Relaxed structures: Pm-3m Ti3InN(100) on Pm-3m VTc(100)

1 cell of Ti3InN(100) on 2 of VTc(100), with [001] along [011]; the film is strained by +1.6% and +1.6% in the plane and −1.7% along its normal. The learned potential PET-MAD placed the film on the substrate, for up to three pairs of terminations. DFT then relaxed up to 6 Å on each side of the interface, with the rest of the substrate held and the rest of the film rigid, and the same atoms of each slab alone.

The interface (3 In, 3 N, 8 Tc, 9 Ti and 8 V atoms), relaxed in r2SCAN+rVV10:
31
Lattice="3.0031 3.0031 0 -3.0031 3.0031 0 0 0 35.84" pbc="T T F"
V -2.999 3.005 6.709
V 0.004 3.005 6.709
Tc -1.502 1.503 7.983
Tc 1.501 1.503 7.983
V 0 0.002 9.576
V 0 3.005 9.576
Tc -1.501 1.502 11.015
Tc 1.502 1.502 11.015
V 0 0 12.55
V 0 3.003 12.55
Tc 1.501 1.501 14.017
Tc 1.501 4.504 13.99
V -0.001 3.002 15.546
V 3.002 3.002 15.546
Tc 1.5 4.503 16.925
Tc 1.5 1.5 17.016
Ti -0.001 3.001 18.682
Ti 3.002 3.001 18.682
N 1.5 4.503 18.984
In 1.499 1.499 20.897
Ti 1.5 4.502 20.963
Ti -0.004 3 23.001
Ti 2.999 3.001 23.001
N 1.497 4.503 23
In 1.496 1.5 25.044
Ti 1.497 4.502 25.034
N 1.492 4.503 27.046
Ti -0.007 2.999 27.132
Ti 2.997 3.004 27.134
Ti 1.497 4.502 29.051
In 1.496 1.5 29.189

The strained slab of Pm-3m Ti3InN(100) alone (3 In, 3 N and 9 Ti atoms), relaxed in r2SCAN+rVV10:
15
Lattice="3.0031 3.0031 0 -3.0031 3.0031 0 0 0 24" pbc="T T F"
N 1.497 4.494 6.814
Ti -0.006 2.993 7.072
Ti -0.005 5.995 7.071
In -1.508 4.494 8.984
Ti 1.495 4.495 8.99
Ti -0.007 2.993 11.013
N 1.494 4.495 11.015
Ti -0.007 5.997 11.013
In -1.509 4.495 13.063
Ti 1.494 4.495 13.053
N 1.489 4.495 15.065
Ti -0.01 2.992 15.15
Ti 2.994 2.996 15.152
Ti 1.494 4.495 17.07
In -1.51 4.496 17.208

The interface (3 In, 3 N, 8 Tc, 9 Ti and 8 V atoms), relaxed in r2SCAN+rVV10:
31
Lattice="3.0031 3.0031 0 -3.0031 3.0031 0 0 0 35.84" pbc="T T F"
Tc -1.496 1.509 6.701
Tc 1.507 1.509 6.701
V -0.002 0.003 7.99
V -0.002 3.006 7.99
Tc -1.501 1.504 9.59
Tc 1.502 1.504 9.59
V -0.002 3.003 11.036
V 3.001 3.003 11.036
Tc 1.5 1.502 12.593
Tc 1.5 4.505 12.593
V -0.001 0.001 14.026
V -0.001 3.004 14.026
Tc -1.503 1.503 15.586
Tc 1.501 1.503 15.586
V -0.001 0.002 16.988
V -0.001 3.005 16.978
Ti -1.502 1.504 18.734
Ti 1.501 1.504 18.734
N 0 0.003 18.988
In 0 3.006 20.92
Ti 0 0.003 20.971
N -0.001 0.004 23.01
Ti -1.502 1.505 23.02
Ti 1.501 1.505 23.02
Ti -0.001 0.003 25.05
In -0.001 3.007 25.061
Ti -1.503 1.508 27.15
Ti 1.499 1.504 27.148
N 2.998 3.007 27.062
Ti -0.001 0.003 29.067
In -0.001 3.008 29.206

The interface (3 In, 3 N, 8 Tc, 9 Ti and 8 V atoms), relaxed in r2SCAN+rVV10:
31
Lattice="3.0031 3.0031 0 -3.0031 3.0031 0 0 0 35.84" pbc="T T F"
V -2.999 3.005 6.802
V 0.004 3.005 6.802
Tc -1.502 1.503 8.076
Tc 1.501 1.503 8.076
V 0 0.002 9.669
V 0 3.005 9.669
Tc -1.501 1.502 11.108
Tc 1.502 1.502 11.108
V -3.001 3.003 12.63
V 0.002 3.004 12.668
Tc -1.499 1.502 14.091
Tc -1.499 4.505 14.091
V -2.999 3.004 15.619
V 0.004 3.004 15.664
Tc -1.497 1.503 17.048
Tc -1.497 4.506 17.048
Ti -2.998 3.005 18.668
In 0.005 3.005 18.862
N -2.998 3.005 20.745
Ti -1.496 1.504 20.838
Ti -1.497 4.506 20.839
Ti -2.998 3.006 22.832
In 0.006 3.006 22.848
Ti -1.497 1.505 24.882
N -2.998 3.007 24.863
Ti -1.495 4.506 24.879
Ti -2.997 3.006 26.92
In 0.009 3.006 26.912
Ti -1.49 1.499 28.853
Ti -1.495 4.504 28.854
N -2.992 3.001 29.101

The strained slab of Pm-3m Ti3InN(100) alone (3 In, 3 N and 9 Ti atoms), relaxed in r2SCAN+rVV10:
15
Lattice="3.0031 3.0031 0 -3.0031 3.0031 0 0 0 24" pbc="T T F"
In 0.01 3.001 6.77
Ti -2.992 3.001 6.893
Ti -1.492 1.5 8.928
N -2.994 3.001 8.886
Ti -1.492 4.502 8.928
Ti -2.994 3.001 10.935
In 0.01 3.001 10.952
Ti -1.494 1.5 12.993
N -2.994 3.002 12.974
Ti -1.491 4.502 12.991
Ti -2.994 3.001 15.031
In 0.012 3.002 15.023
Ti -1.486 1.494 16.964
Ti -1.491 4.499 16.965
N -2.988 2.996 17.212
